Relaxed point defects in NSrCaF2K (P21/m)

Each is one defect in a periodic cell, named by the atoms that it adds and removes. Nearby atoms may have rearranged, and its site needn't be the most stable one. Unless it was free, the lattice is the bulk crystal's, which may come from another functional.

One interstitial K atom (Ca8F16K9N8Sr8, charge +1), relaxed in r2SCAN:
49
Lattice="6.351 -7.3181 0.015 -6.351 -7.3181 -0.015 6.3613 0 -9.0713" pbc="T T T"
N 1.663 -8.237 -8.959
Ca 3.776 -8.232 -7.862
Ca 10.039 -8.232 -7.906
Ca 3.737 -11.811 -7.825
Sr 6.91 -10.028 -7.822
Sr 6.914 -6.438 -7.82
Sr 0.472 -6.308 -7.773
Ca 3.738 -4.66 -7.827
Sr 6.821 -2.844 -7.756
F 8.939 -6.476 -6.255
F 2.589 -2.672 -6.277
F 5.762 -11.916 -6.202
F 2.833 -10.227 -6.196
F -0.907 -8.232 -6.244
F 5.765 -8.233 -6.241
F 2.839 -6.24 -6.196
F 5.753 -4.547 -6.2
K 1.473 -8.23 -5.591
K 1.611 -11.944 -4.632
K 4.9 -10.149 -4.603
K 7.881 -8.235 -4.587
K -1.809 -6.382 -4.623
K 4.903 -6.317 -4.603
K 1.611 -4.52 -4.631
K 4.536 -2.764 -4.608
F 0.355 -10.136 -3.27
F 0.361 -6.333 -3.268
F 4.232 -8.233 -3.178
F 3.615 -11.796 -2.923
F -2.831 -8.233 -2.917
K 1.876 -8.236 -2.881
F 7.047 -6.404 -2.91
F 3.615 -4.678 -2.925
F 0.696 -2.745 -2.925
Sr -0.512 -11.86 -1.456
Sr -0.72 -8.239 -1.452
Sr -0.512 -4.608 -1.454
Sr 5.864 -8.234 -1.342
Ca 2.792 -10.298 -1.177
Ca -3.748 -6.452 -1.249
Ca 2.792 -6.172 -1.174
Ca 2.603 -2.699 -1.238
N 1.667 -8.235 -0.264
N -1.657 -10.049 -0.054
N -1.654 -6.422 -0.057
N 1.65 -11.918 -0.044
N 4.728 -6.353 0.004
N 1.651 -4.548 -0.043
N -1.626 -2.795 -0.011

One interstitial Sr atom (Ca8F16K8N8Sr9, charge +2), loosely relaxed in r2SCAN:
49
Lattice="6.351 -7.3181 0.015 -6.351 -7.3181 -0.015 6.3613 0 -9.0713" pbc="T T T"
N 1.634 -8.228 -9.064
N 4.633 -6.456 -9.073
N 7.96 -11.764 -8.941
N 8.098 -8.225 -8.931
N 11.1 -6.376 -8.923
N 7.959 -4.708 -8.942
N 4.753 -2.773 -8.944
Ca 3.703 -11.929 -7.694
Ca 3.704 -4.524 -7.693
Sr 6.89 -10.025 -7.569
Ca 10.124 -8.239 -7.646
Sr 0.524 -6.383 -7.612
Sr 6.887 -6.433 -7.562
Sr 6.878 -2.765 -7.603
Sr 3.708 -8.236 -7.353
F 5.715 -11.816 -6.075
F -0.537 -8.234 -6.055
F 9.075 -6.393 -6.104
F 5.719 -4.648 -6.072
F 2.72 -2.75 -6.111
F 2.716 -10.136 -6.025
F 2.719 -6.323 -6.03
F 5.777 -8.231 -5.885
K 1.596 -11.915 -4.528
K 1.619 -8.229 -4.472
K 7.968 -8.228 -4.453
K -1.564 -6.324 -4.499
K 1.592 -4.552 -4.524
K 4.788 -2.826 -4.487
K 4.748 -10.091 -4.318
K 4.741 -6.373 -4.314
F -2.556 -8.238 -3.203
F 0.645 -10.09 -2.894
F 0.645 -6.378 -2.895
F 6.969 -6.318 -2.816
F 0.622 -2.824 -2.83
F 3.555 -11.831 -2.744
F 3.617 -8.236 -2.749
F 3.555 -4.634 -2.745
Sr -0.053 -8.233 -1.373
Sr -0.606 -11.828 -1.274
Sr 5.846 -8.234 -1.27
Sr -0.601 -4.64 -1.279
Ca -3.944 -5.937 -1.247
Ca 2.408 -3.213 -1.228
Ca 2.757 -9.995 -1.098
Ca 2.761 -6.464 -1.111
Ca -2.734 -8.234 -1.015
N -1.726 -10.009 -0.006

One interstitial Ca atom (Ca9F16K8N8Sr8, charge +2), relaxed in r2SCAN:
49
Lattice="6.351 -7.3181 0.015 -6.351 -7.3181 -0.015 6.3613 0 -9.0713" pbc="T T T"
N 4.704 -10.062 -9.019
N 1.737 -8.309 -9.023
N 8.09 -4.498 -9.015
Ca 2.729 -10.065 -7.986
Ca 9.945 -8.294 -7.887
Ca 3.596 -4.515 -7.896
Ca 3.962 -12.361 -7.759
Ca 3.957 -7.768 -7.758
Sr 6.856 -10.071 -7.725
Sr 0.612 -6.479 -7.733
Sr 6.961 -6.317 -7.72
Sr 6.393 -2.746 -7.632
F 2.725 -2.743 -6.262
F 9.147 -6.464 -6.232
F 2.798 -6.342 -6.247
F 5.737 -11.994 -6.145
F -0.641 -8.222 -6.111
F 5.743 -8.135 -6.15
F 5.708 -4.585 -6.095
F 2.64 -10.058 -5.795
K 1.622 -4.593 -4.65
K 7.972 -8.217 -4.633
K 1.583 -11.957 -4.515
K 4.798 -10.064 -4.481
K 1.583 -8.168 -4.511
K -1.614 -6.43 -4.464
K 4.738 -6.378 -4.45
K 4.715 -2.746 -4.507
F 0.546 -10.067 -2.95
F 0.718 -2.748 -2.998
F 3.647 -11.916 -2.88
F -2.758 -8.28 -2.908
F 3.652 -8.209 -2.882
F 6.972 -6.465 -2.914
F 0.621 -6.344 -2.93
F 3.592 -4.532 -2.889
Ca 2.661 -2.741 -1.537
Sr -0.533 -11.9 -1.386
Sr 5.839 -8.269 -1.408
Sr -0.534 -8.227 -1.393
Sr -0.514 -4.545 -1.422
Ca 2.585 -10.061 -1.336
Ca -3.703 -6.392 -1.311
Ca 2.646 -6.427 -1.292
N 1.604 -11.929 -0.057
N 1.594 -8.202 -0.05
N -1.604 -6.279 -0.051
N -1.745 -2.747 -0.069
N 4.749 -6.533 -0.039

F in place of one N atom (Ca8F17K8N7Sr8, charge +2), relaxed in r2SCAN:
48
Lattice="6.351 -7.3181 0.015 -6.351 -7.3181 -0.015 6.3613 0 -9.0713" pbc="T T T"
N 4.711 -10.011 -9.056
F 4.713 -6.401 -9.066
N 4.712 -2.799 -9.059
N 11.067 -6.399 -9.044
Ca 3.711 -11.904 -7.842
Ca 3.636 -8.359 -7.753
Ca 10.07 -8.222 -7.828
Ca 3.635 -4.446 -7.753
Sr 6.875 -10.059 -7.689
Sr 0.543 -6.41 -7.691
Sr 6.992 -6.403 -7.655
Sr 6.871 -2.736 -7.685
F 2.823 -6.399 -6.264
F 2.723 -9.999 -6.209
F 5.731 -8.197 -6.16
F 9.019 -6.402 -6.184
F 5.731 -4.607 -6.159
F 2.722 -2.799 -6.208
F 5.764 -11.881 -6.12
F -0.591 -8.244 -6.126
K 1.636 -11.859 -4.554
K 1.632 -8.183 -4.566
K -1.631 -6.401 -4.566
K 1.629 -4.619 -4.562
K 4.735 -10.063 -4.513
K 7.985 -8.264 -4.539
K 4.764 -6.403 -4.487
K 4.732 -2.743 -4.51
F 0.588 -10.025 -2.963
F 0.586 -2.775 -2.957
F -2.681 -8.16 -2.856
F 3.651 -8.237 -2.876
F 0.516 -6.404 -2.933
F 7.024 -6.404 -2.908
F 3.652 -4.565 -2.88
F 3.67 -11.957 -2.843
Sr -0.534 -11.896 -1.373
Sr -0.471 -8.313 -1.424
Sr 5.816 -8.227 -1.352
Sr -0.471 -4.496 -1.427
Ca 2.663 -10.075 -1.252
Ca -3.823 -6.404 -1.332
Ca 2.664 -6.399 -1.257
Ca 2.664 -2.738 -1.254
N 1.705 -11.923 -0.012
N -4.642 -8.205 -0.033
N 1.604 -8.208 -0.016
N 1.598 -4.592 -0.012

F in place of one K atom (Ca8F17K7N8Sr8, charge -2), loosely relaxed in r2SCAN:
48
Lattice="6.351 -7.3181 0.015 -6.351 -7.3181 -0.015 6.3613 0 -9.0713" pbc="T T T"
N 8.002 -11.949 -9.062
N 7.976 -8.244 -9.037
N 4.684 -2.772 -9.041
Ca 3.716 -11.922 -7.906
Ca 3.735 -8.28 -7.862
Ca 10.011 -8.268 -7.816
Ca 3.712 -4.65 -7.818
Sr 6.866 -10.121 -7.732
Sr 0.519 -6.43 -7.735
Sr 6.849 -6.418 -7.67
Sr 6.877 -2.735 -7.742
F 5.718 -8.338 -6.429
F 2.634 -6.33 -6.289
F 2.729 -9.917 -6.231
F 9.064 -6.333 -6.19
F 5.81 -4.48 -6.216
F 5.754 -11.892 -6.086
F -0.603 -8.216 -6.078
F 2.636 -2.624 -6.14
K 1.654 -11.731 -4.681
K 1.674 -8.111 -4.624
K 1.684 -4.578 -4.589
K 4.677 -2.832 -4.556
K 4.739 -9.69 -4.483
K 7.75 -8.043 -4.509
K -1.695 -6.341 -4.501
F 5.462 -7.393 -3.662
F 0.479 -10.038 -3.074
F 3.786 -11.647 -2.985
F -2.694 -8.26 -2.966
F 0.54 -6.385 -3.023
F 0.655 -2.804 -2.96
F 1.248 -13.356 -2.881
F 3.539 -4.43 -2.803
F 3.195 -8.433 -2.664
Sr -0.525 -11.997 -1.52
Sr -0.514 -8.272 -1.406
Sr 5.76 -8.24 -1.429
Sr -0.524 -4.581 -1.388
Ca 2.634 -6.48 -1.266
Ca 2.639 -2.777 -1.288
Ca 2.639 -10.113 -1.204
Ca -3.675 -6.459 -1.224
N -1.648 -10.105 -0.069
N -4.719 -8.246 -0.061
N -1.617 -6.416 -0.022
N 4.676 -6.429 0.005
N 1.639 -4.586 -0.012

F in place of one Sr atom (Ca8F17K8N8Sr7, charge -3), relaxed in r2SCAN:
48
Lattice="6.351 -7.3181 0.015 -6.351 -7.3181 -0.015 6.3613 0 -9.0713" pbc="T T T"
Ca 3.727 -11.82 -7.884
Ca 3.621 -8.168 -7.94
Ca 10.074 -8.06 -7.898
Ca 3.662 -4.512 -7.888
Sr 6.883 -10.066 -7.756
Sr 6.882 -2.543 -7.784
Sr 6.828 -6.305 -7.719
F 3.057 -9.867 -6.371
F -1.124 -8.155 -6.166
F 2.903 -6.487 -6.176
F 9.018 -6.281 -6.18
F 5.383 -4.798 -6.247
F 2.607 -2.818 -6.206
F 5.601 -11.63 -6.086
F 5.958 -8.127 -6.03
F 0.58 -10.142 -5.486
K 1.527 -4.695 -4.823
K 1.541 -8.108 -4.695
K 8.105 -8.227 -4.583
K -1.579 -6.265 -4.639
K 4.684 -2.814 -4.586
K 4.765 -9.849 -4.505
K 1.745 -11.896 -4.443
K 4.746 -6.396 -4.432
F -2.56 -8.169 -3.079
F 0.638 -2.777 -3.131
F 3.811 -11.745 -3.014
F 3.535 -8.161 -2.958
F 6.977 -6.402 -3
F 0.549 -6.326 -3.038
F 3.47 -4.563 -3.018
F 0.674 -9.971 -2.81
Sr -0.565 -8.184 -1.409
Sr -0.562 -4.458 -1.405
Sr -0.448 -11.891 -1.312
Ca 2.643 -9.891 -1.297
Sr 5.861 -8.06 -1.299
Ca 2.551 -6.307 -1.3
Ca 2.675 -2.776 -1.347
Ca -3.786 -6.327 -1.174
N -4.598 -8.306 -0.281
N 1.742 -11.68 -0.179
N 4.512 -6.307 -0.177
N -1.627 -10.037 -0.09
N -1.672 -6.319 -0.08
N -1.646 -2.618 -0.059
N 1.582 -8.134 -0.015
N 1.597 -4.491 -0.038

F in place of one Sr atom (Ca8F17K8N8Sr7, charge -2, atomic moments summing to 0.7 μB), loosely relaxed in r2SCAN:
48
Lattice="6.351 -7.3181 0.015 -6.351 -7.3181 -0.015 6.3613 0 -9.0713" pbc="T T T"
Ca 3.73 -11.805 -7.877
Ca 3.623 -8.16 -7.924
Ca 10.046 -8.068 -7.868
Ca 3.701 -4.564 -7.85
Sr 6.867 -2.547 -7.752
Sr 6.853 -10.026 -7.728
Sr 6.841 -6.303 -7.722
F 3.069 -9.875 -6.386
F 5.399 -4.808 -6.255
F -1.075 -8.151 -6.213
F 2.891 -6.432 -6.22
F 9.026 -6.32 -6.208
F 2.621 -2.81 -6.24
F 5.636 -11.607 -6.096
F 5.938 -8.166 -6.067
F 0.582 -10.141 -5.468
K 1.56 -4.654 -4.789
K 1.556 -8.104 -4.714
K -1.554 -6.259 -4.682
K 8.081 -8.236 -4.596
K 4.686 -2.766 -4.6
K 1.741 -11.912 -4.482
K 4.746 -9.882 -4.48
K 4.737 -6.429 -4.462
F -2.602 -8.085 -3.058
F 0.639 -2.764 -3.084
F 3.768 -11.788 -2.969
F 6.965 -6.414 -2.987
F 0.575 -6.315 -3.03
F 3.552 -4.55 -2.976
F 3.524 -8.184 -2.914
F 0.695 -9.98 -2.777
Sr -0.539 -11.857 -1.383
Sr -0.561 -8.176 -1.438
Sr -0.566 -4.465 -1.395
Ca 2.622 -9.864 -1.297
Sr 5.853 -8.045 -1.265
Ca -3.695 -6.388 -1.285
Ca 2.543 -6.306 -1.302
Ca 2.647 -2.759 -1.318
N -4.595 -8.265 -0.268
N 1.732 -11.744 -0.185
N 4.509 -6.287 -0.172
N -1.615 -10.024 -0.095
N -1.669 -6.338 -0.073
N 1.574 -8.16 -0.017
N 1.594 -4.488 -0.025
N -1.706 -2.657 -0.038

F in place of one Ca atom (Ca7F17K8N8Sr8, charge -1, atomic moments summing to 1.4 μB), loosely relaxed in r2SCAN:
48
Lattice="6.351 -7.3181 0.015 -6.351 -7.3181 -0.015 6.3613 0 -9.0713" pbc="T T T"
N 4.743 -10.075 -9.029
N 4.708 -6.401 -9.03
N 4.741 -2.733 -9.026
N 7.984 -8.535 -8.876
N 7.983 -4.267 -8.877
N 11.275 -6.402 -8.825
Ca 3.765 -11.945 -7.891
Ca 10.118 -8.178 -7.874
Sr 6.953 -6.402 -7.862
Ca 3.766 -8.236 -7.819
Ca 3.762 -4.568 -7.817
Sr 6.865 -10.183 -7.642
Sr 0.668 -6.403 -7.628
Sr 6.865 -2.62 -7.642
F 8.872 -6.4 -6.25
F 5.841 -11.913 -6.066
F 2.7 -9.979 -6.081
F -0.517 -8.212 -6.087
F 5.78 -8.21 -6.091
F 2.788 -6.404 -6.099
F 5.777 -4.592 -6.093
F 2.697 -2.825 -6.077
K -1.881 -6.403 -4.739
K 1.588 -11.856 -4.571
K 7.938 -8.266 -4.554
K 4.813 -10.155 -4.548
K 4.813 -2.651 -4.548
K 1.694 -8.133 -4.387
K 4.717 -6.403 -4.401
K 1.69 -4.682 -4.383
F 0.072 -6.41 -3.395
F 3.815 -8.524 -2.95
F 6.941 -6.404 -2.976
F 3.812 -4.282 -2.952
F 3.633 -11.909 -2.899
F 0.634 -10.048 -2.944
F -2.717 -8.22 -2.913
F 0.638 -2.756 -2.943
Sr -0.427 -8.17 -1.416
Sr -0.428 -4.635 -1.417
Sr -0.557 -11.927 -1.345
Ca 2.734 -10.147 -1.255
Sr 5.794 -8.2 -1.327
Ca 2.734 -2.658 -1.257
Ca -3.646 -6.401 -1.242
F 1.214 -6.401 -1.151
N 1.702 -11.9 -0.017
N -4.647 -8.223 -0.031

F in place of one Ca atom (Ca7F17K8N8Sr8, charge -3), loosely relaxed in r2SCAN:
48
Lattice="6.351 -7.3181 0.015 -6.351 -7.3181 -0.015 6.3613 0 -9.0713" pbc="T T T"
N 4.746 -10.069 -9.058
N 4.786 -6.405 -9.054
N 4.742 -2.743 -9.059
N 8.003 -8.609 -8.895
N 7.997 -4.194 -8.895
N 11.254 -6.399 -8.728
Sr 7.213 -6.404 -8.188
Ca 3.653 -11.889 -7.958
Ca 10.012 -8.236 -7.942
Ca 3.827 -8.221 -7.824
Ca 3.823 -4.593 -7.825
Sr 6.881 -10.198 -7.615
Sr 0.691 -6.405 -7.578
Sr 6.879 -2.6 -7.615
F 8.625 -6.398 -6.173
F 5.659 -8.352 -6.054
F 2.797 -6.4 -6.053
F 5.655 -4.449 -6.057
F 2.67 -2.905 -5.954
F 6.014 -11.944 -5.907
F 2.67 -9.899 -5.948
F -0.345 -8.179 -5.923
K -1.986 -6.4 -4.946
K 1.48 -11.822 -4.598
K 7.837 -8.301 -4.587
K 4.795 -10.248 -4.489
K 4.821 -6.406 -4.514
K 4.791 -2.56 -4.49
K 1.713 -8.01 -4.187
K 1.716 -4.792 -4.181
F -0.206 -6.401 -3.451
F 3.523 -11.943 -2.958
F 3.976 -8.416 -3.025
F -2.828 -8.182 -2.973
F 6.936 -6.406 -2.968
F 3.981 -4.396 -3.028
F 0.64 -10.059 -2.932
F 0.648 -2.741 -2.928
F 1.351 -6.401 -1.661
Sr -0.349 -8.198 -1.407
Sr -0.354 -4.611 -1.408
Sr -0.55 -11.961 -1.285
Sr 5.798 -8.165 -1.262
Ca -3.607 -6.403 -1.257
Ca 2.668 -10.152 -1.197
Ca 2.67 -2.655 -1.195
N 1.72 -11.974 0.001
N -4.626 -8.15 -0.015

F in place of one Ca atom (Ca7F17K8N8Sr8, charge -2, atomic moments summing to 0.7 μB), relaxed in r2SCAN:
48
Lattice="6.351 -7.3181 0.015 -6.351 -7.3181 -0.015 6.3613 0 -9.0713" pbc="T T T"
N 8.067 -11.889 -8.991
N 4.742 -10.029 -9.008
N 1.71 -8.155 -8.985
N 4.775 -6.354 -8.988
N 8.005 -8.371 -8.902
N 11.266 -6.345 -8.916
N 7.977 -4.311 -8.888
N 4.766 -2.692 -8.94
Ca 3.68 -11.882 -7.934
Ca 3.785 -8.198 -7.759
Ca 10.083 -8.164 -7.825
Sr 7.037 -6.338 -7.777
Ca 3.767 -4.564 -7.791
Sr 6.906 -10.077 -7.621
Sr 0.633 -6.354 -7.604
Sr 6.94 -2.612 -7.555
F -0.763 -8.101 -6.336
F 9.099 -6.348 -6.185
F 2.768 -6.295 -6.06
F 2.593 -2.713 -6.103
F 5.952 -11.919 -5.983
F 2.734 -9.862 -6.004
F 5.72 -8.218 -6.022
F 5.882 -4.712 -6.026
K 4.726 -2.783 -4.807
K 1.734 -11.872 -4.553
K 7.924 -8.155 -4.562
K 4.828 -10.195 -4.494
K -1.617 -6.444 -4.469
K 1.755 -4.497 -4.383
K 4.73 -6.403 -4.347
K 1.802 -8.069 -4.197
F -0.503 -8.446 -3.637
F 0.455 -6.056 -2.972
F 3.904 -4.269 -2.962
F 3.974 -8.489 -2.902
F 6.935 -6.345 -2.932
F 0.643 -2.655 -2.896
F 3.719 -11.929 -2.812
F 1.075 -10.298 -2.738
F -3.066 -8.096 -2.74
Sr -0.452 -11.796 -1.37
Sr -0.423 -8.159 -1.326
Sr 5.878 -8.206 -1.283
Sr -0.409 -4.505 -1.281
Ca -3.628 -6.378 -1.187
Ca 2.693 -2.651 -1.186
Ca 2.733 -10.045 -1.15

N in place of one F atom (Ca8F15K8N9Sr8, charge -2), relaxed in r2SCAN:
48
Lattice="6.351 -7.3181 0.015 -6.351 -7.3181 -0.015 6.3613 0 -9.0713" pbc="T T T"
N 4.727 -10.09 -9.038
N 4.728 -2.722 -9.042
Ca 3.707 -11.889 -7.815
Ca 10.063 -8.239 -7.804
Ca 3.64 -8.088 -7.763
Ca 3.641 -4.724 -7.766
Sr 6.901 -10.079 -7.707
Sr 0.622 -6.409 -7.665
Sr 6.863 -6.403 -7.708
Sr 6.899 -2.727 -7.708
N 2.738 -6.404 -6.284
F 2.675 -10.221 -6.169
F 2.679 -2.587 -6.171
F 5.671 -11.852 -6.126
F -0.687 -8.272 -6.14
F 5.96 -8.252 -6.058
F 9.071 -6.398 -6.114
F 5.958 -4.554 -6.057
K 4.706 -9.983 -4.575
K 1.624 -8.22 -4.593
K 1.627 -4.587 -4.588
K 4.702 -2.821 -4.573
K 1.653 -11.904 -4.492
K 8.009 -8.22 -4.486
K -1.543 -6.402 -4.539
K 4.717 -6.404 -4.526
F 3.72 -11.863 -2.952
F 0.496 -10.082 -3.027
F -2.631 -8.26 -2.968
F 0.496 -2.72 -3.032
F 3.628 -8.301 -2.855
F 0.571 -6.404 -2.935
F 6.995 -6.408 -2.933
F 3.636 -4.507 -2.857
Sr -0.537 -11.906 -1.369
Sr -0.535 -8.26 -1.365
Sr 5.814 -8.221 -1.353
Sr -0.534 -4.552 -1.368
Ca -3.703 -6.404 -1.277
Ca 2.69 -10.065 -1.209
Ca 2.631 -6.406 -1.232
Ca 2.693 -2.747 -1.206
N 1.64 -11.88 -0.109
N -4.713 -8.25 -0.13
N -1.614 -6.405 -0.096
N 1.644 -8.238 -0.012
N 4.65 -6.401 0.006
N 1.642 -4.571 -0.013

N in place of one F atom (Ca8F15K8N9Sr8, charge -1, atomic moments summing to 0.7 μB), relaxed in r2SCAN:
48
Lattice="6.351 -7.3181 0.015 -6.351 -7.3181 -0.015 6.3613 0 -9.0713" pbc="T T T"
N 4.734 -10.076 -9.044
N 11.068 -6.405 -9.009
N 4.734 -2.729 -9.048
Ca 3.714 -11.88 -7.811
Ca 3.691 -8.155 -7.821
Ca 10.066 -8.247 -7.796
Ca 3.694 -4.65 -7.821
Sr 6.91 -10.063 -7.702
Sr 0.61 -6.402 -7.681
Sr 6.898 -6.403 -7.718
Sr 6.908 -2.747 -7.701
N 2.695 -6.403 -6.259
F 2.683 -10.2 -6.168
F 2.687 -2.61 -6.17
F 5.698 -11.848 -6.124
F -0.652 -8.279 -6.141
F 5.872 -8.227 -6.086
F 9.062 -6.398 -6.131
F 5.864 -4.58 -6.085
K 1.597 -8.261 -4.562
K 4.657 -6.407 -4.568
K 1.6 -4.549 -4.562
K 1.619 -11.917 -4.525
K 4.705 -10.005 -4.549
K 7.98 -8.206 -4.515
K -1.563 -6.404 -4.549
K 4.705 -2.8 -4.548
F 0.512 -10.101 -2.996
F 6.914 -6.407 -2.962
F 0.517 -2.706 -3.002
F 3.684 -11.887 -2.934
F 3.645 -8.25 -2.871
F -2.667 -8.243 -2.947
F 0.58 -6.403 -2.944
F 3.65 -4.556 -2.872
Sr -0.528 -11.908 -1.362
Sr -0.519 -8.248 -1.373
Sr 5.826 -8.221 -1.35
Sr -0.521 -4.561 -1.374
Ca -3.681 -6.405 -1.267
Ca 2.698 -10.058 -1.216
Ca 2.674 -6.404 -1.22
Ca 2.697 -2.749 -1.215
N 1.656 -11.882 -0.074
N -4.698 -8.246 -0.086
N -1.609 -6.404 -0.065
N 1.662 -8.235 -0.022
N 1.662 -4.572 -0.024

N in place of one K atom (Ca8F16K7N9Sr8, charge -2), loosely relaxed in r2SCAN:
48
Lattice="6.351 -7.3181 0.015 -6.351 -7.3181 -0.015 6.3613 0 -9.0713" pbc="T T T"
N 11.024 -6.401 -9.012
Ca 3.676 -11.881 -7.864
Ca 10.033 -8.247 -7.854
Ca 3.721 -8.248 -7.829
Ca 3.723 -4.576 -7.83
Sr 6.859 -2.703 -7.751
Sr 6.858 -10.114 -7.748
Sr 0.518 -6.406 -7.748
Sr 6.825 -6.405 -7.65
F 5.7 -8.381 -6.349
F 2.636 -6.408 -6.281
F 5.697 -4.434 -6.345
F 2.693 -10.066 -6.185
F 9.053 -6.404 -6.182
F 2.69 -2.737 -6.187
F -0.589 -8.256 -6.069
F 5.768 -11.869 -6.049
K 1.436 -11.933 -4.633
K 1.683 -8.188 -4.605
K 7.791 -8.191 -4.615
K 1.683 -4.625 -4.602
K 4.719 -9.856 -4.5
K -1.686 -6.399 -4.527
K 4.713 -2.944 -4.505
N 5.932 -6.414 -3.567
F 3.66 -11.803 -2.967
F 0.564 -10.016 -3.019
F -2.696 -8.306 -2.979
F 0.544 -6.407 -3.032
F 0.574 -2.792 -3.012
F 3.424 -8.38 -2.759
F 7.488 -6.397 -2.809
F 3.431 -4.422 -2.76
Sr -0.57 -11.992 -1.514
Sr 5.777 -8.141 -1.492
Sr -0.532 -8.243 -1.398
Sr -0.532 -4.574 -1.396
Ca 2.651 -10.069 -1.263
Ca 2.645 -6.416 -1.254
Ca 2.65 -2.747 -1.259
Ca -3.647 -6.411 -1.205
N 1.641 -11.913 -0.032
N -1.668 -10.074 -0.039
N -4.712 -8.216 -0.048
N 1.612 -8.241 0.001
N -1.626 -6.409 -0.007
N 1.614 -4.577 -0.003
N -1.669 -2.743 -0.037

N in place of one K atom (Ca8F16K7N9Sr8, charge -4), loosely relaxed in r2SCAN:
48
Lattice="6.351 -7.3181 0.015 -6.351 -7.3181 -0.015 6.3613 0 -9.0713" pbc="T T T"
N 4.604 -10.06 -8.995
N 4.594 -2.749 -8.986
N 10.935 -6.396 -8.794
Ca 3.52 -11.852 -7.887
Ca 9.874 -8.261 -7.871
Ca 3.641 -8.179 -7.852
Ca 3.634 -4.642 -7.858
Sr 6.786 -10.178 -7.789
Sr 0.51 -6.411 -7.803
Sr 6.801 -2.629 -7.797
Sr 6.781 -6.385 -7.698
F 2.722 -6.404 -6.443
F 5.966 -8.305 -6.283
F 2.772 -10.15 -6.189
F 6.014 -4.466 -6.231
F 2.737 -2.603 -6.165
F 8.949 -6.372 -6.106
F 6.295 -11.969 -5.982
F -0.017 -8.173 -5.992
K 5.037 -10.142 -4.841
K -1.456 -6.432 -4.766
K 4.995 -2.625 -4.816
K 1.646 -11.832 -4.472
K 7.912 -8.197 -4.483
K 2.274 -8.024 -4.355
K 2.269 -4.829 -4.351
F 3.748 -12.308 -3.019
F 0.565 -10.02 -2.968
F 3.712 -9.611 -2.96
F -2.641 -7.935 -3.044
F 0.58 -2.764 -2.983
N 4 -6.464 -2.916
F 0.454 -6.406 -2.94
F 3.753 -3.345 -2.931
F 7.235 -6.366 -2.816
Sr -0.91 -12.085 -1.703
Sr 5.431 -8.084 -1.66
Sr -0.665 -4.511 -1.45
Sr -0.657 -8.292 -1.443
Ca -3.722 -6.401 -1.344
Ca 2.486 -10.125 -1.213
Ca 2.497 -6.413 -1.224
Ca 2.51 -2.661 -1.238
N 1.643 -11.938 -0.054
N -4.701 -8.183 -0.08
N 1.523 -4.497 -0.068
N 1.513 -8.3 -0.039
N -1.65 -6.4 -0.017

N in place of one K atom (Ca8F16K7N9Sr8, charge -3, atomic moments summing to 0.6 μB), loosely relaxed in r2SCAN:
48
Lattice="6.351 -7.3181 0.015 -6.351 -7.3181 -0.015 6.3613 0 -9.0713" pbc="T T T"
N 4.623 -10.072 -8.989
N 4.619 -2.723 -8.982
N 10.949 -6.41 -8.9
Ca 3.54 -11.875 -7.9
Ca 3.631 -8.188 -7.871
Ca 9.881 -8.246 -7.869
Ca 3.627 -4.619 -7.877
Sr 6.815 -10.141 -7.774
Sr 0.517 -6.406 -7.807
Sr 6.819 -2.665 -7.773
Sr 6.765 -6.398 -7.696
F 2.749 -6.402 -6.418
F 2.733 -10.144 -6.202
F 5.901 -8.293 -6.224
F 5.928 -4.504 -6.204
F 2.711 -2.648 -6.187
F 9.013 -6.395 -6.142
F 6.286 -11.982 -6.004
F -0.052 -8.154 -6.015
K 4.983 -10.211 -4.821
K 4.962 -2.59 -4.81
K -1.446 -6.418 -4.708
K 1.62 -11.868 -4.505
K 7.933 -8.223 -4.502
K 2.194 -8.059 -4.368
K 2.187 -4.767 -4.364
F 3.728 -12.237 -3.014
F 0.59 -10.015 -2.977
F -2.641 -7.948 -3.031
F 0.593 -2.787 -2.989
F 3.776 -9.474 -2.921
F 0.492 -6.403 -2.913
N 3.997 -6.432 -2.916
F 3.789 -3.403 -2.913
F 7.202 -6.389 -2.846
Sr -0.826 -12.025 -1.615
Sr 5.523 -8.124 -1.599
Sr -0.65 -8.289 -1.428
Ca -3.733 -6.403 -1.356
Sr -0.658 -4.512 -1.43
Ca 2.52 -10.116 -1.229
Ca 2.492 -6.4 -1.241
Ca 2.531 -2.684 -1.244
N 1.611 -11.926 -0.086
N 1.539 -8.266 -0.059
N -4.741 -8.201 -0.107
N 1.541 -4.535 -0.065
N -1.665 -6.401 -0.019

N in place of one Sr atom (Ca8F16K8N9Sr7, charge +1), loosely relaxed in r2SCAN:
48
Lattice="6.351 -7.3181 0.015 -6.351 -7.3181 -0.015 6.3613 0 -9.0713" pbc="T T T"
N 4.644 -10.04 -9.05
N 7.983 -8.227 -9.032
N 4.668 -6.43 -9.039
N 7.984 -4.49 -9.042
N 4.757 -2.692 -9.047
N 1.475 -7.787 -8.874
N 0.944 -6.843 -8.404
Ca 3.751 -11.906 -7.799
Ca 10.092 -8.194 -7.76
Ca 3.64 -4.629 -7.802
Sr 6.895 -10.154 -7.691
Ca 3.897 -8.189 -7.669
Sr 6.905 -6.405 -7.674
Sr 6.779 -2.806 -7.57
F 2.663 -9.908 -6.201
F 9.063 -6.398 -6.179
F 2.653 -2.858 -6.177
F 5.553 -11.696 -6.093
F -0.783 -8.458 -6.074
F 5.744 -8.223 -6.109
F 3.013 -6.418 -6.144
F 5.844 -4.567 -6.045
K 1.535 -8.124 -4.673
K -1.527 -6.429 -4.673
K 1.515 -4.697 -4.704
K 7.998 -8.259 -4.56
K 1.683 -11.853 -4.534
K 4.681 -10.007 -4.452
K 4.823 -6.366 -4.388
K 4.654 -2.823 -4.431
F 0.575 -10.041 -2.99
F 3.741 -12.016 -2.935
F 3.59 -8.232 -2.87
F 0.573 -6.397 -2.939
F 3.525 -4.571 -2.857
F 0.623 -2.714 -2.924
F -2.808 -8.281 -2.795
F 7.053 -6.442 -2.846
Sr -0.541 -8.25 -1.368
Sr 5.664 -8.188 -1.369
Ca -3.582 -6.216 -1.362
Sr -0.513 -4.545 -1.358
Sr -0.465 -11.955 -1.291
Ca 2.561 -6.402 -1.264
Ca 2.738 -2.947 -1.322
Ca 2.641 -9.952 -1.228
N 1.757 -11.842 -0.18
N 4.575 -6.424 -0.124
